V8Al3Ga (Immm)

V8Al3Ga was derived from V2Ga (I4/mmm; itself a constructed crystal) by replacing 75% of the Ga by Al in an ordered pattern.

How was it computed?
We optimised the atoms and lattice with plane-wave r2SCAN in VASP, keeping the symmetry. For comparison we relaxed it with PBEsol (VASP) and the machine-learned potential PET-MAD-S 1.6.

Computing times, on virtual CPUs of a shared AMD EPYC server
Method | k-points | One run
r2SCAN (VASP) | 8×8×8 | not given
r2SCAN (GPAW) | 8×8×8 | 20 min on 8 CPUs
PBEsol (VASP) | 8×8×8 | not given
PET-MAD-S 1.6 | n/a | under 1 s on 1 CPU
One run is the wall time to compute the 12-atom cell from scratch, at fixed geometry with those k-points, plus any analysis of its bands, orbitals and charges, which differs between methods.

The density of states is a broadened average over interpolated bands, and can be 20% or more from the value at the Fermi level itself. The k-mesh alone can make changes of about 3% in the density of states, so its trend here is hardly resolved.

Where are the atoms?
data_V8Al3Ga
_symmetry_space_group_name_H-M 'Immm'
_symmetry_Int_Tables_number 71
_cell_length_a 4.405
_cell_length_b 8.627
_cell_length_c 8.811
_cell_angle_alpha 90
_cell_angle_beta 90
_cell_angle_gamma 90
loop_
_atom_site_label
_atom_site_fract_x
_atom_site_fract_y
_atom_site_fract_z
V1 0 0.1819 0.2485
V2 0 0.3152 0
V3 0.5 0.1789 0
Ga1 0 0 0
Al1 0 0.5 0.2447
Al2 0 0 0.5

What does the calculation predict?
Property | r2SCAN | PBEsol | PET-MAD-S 1.6
Formation energy (eV/atom) | −0.232 | −0.195 | −0.209
Volume per atom (Å³) | 13.95 | 13.73 | 13.96
Bulk modulus (GPa) | n/a | n/a | 147
Density of states within 0.4 eV of E_F (states/eV per atom) | 0.88 | 0.98 | n/a

It has no band gap in r2SCAN, and the states at the Fermi level are mainly V d.

What is known of its stability?
At 0 K, PET-MAD-S 1.6 finds no imaginary vibration in a supercell of 24 atoms.